Relaxed crystal structures

VIrSb (F-43m), relaxed in r2SCAN:
{"group": "F-43m", "cell": {"a": 6.087}, "sites": [["V", "4a", 0, 0, 0], ["Ir", "4c", 0.25, 0.25, 0.25], ["Sb", "4b", 0.5, 0.5, 0.5]]}

TaMnSb (F-43m), relaxed in r2SCAN:
{"group": "F-43m", "cell": {"a": 6.039}, "sites": [["Ta", "4a", 0, 0, 0], ["Mn", "4c", 0.25, 0.25, 0.25], ["Sb", "4b", 0.5, 0.5, 0.5]]}
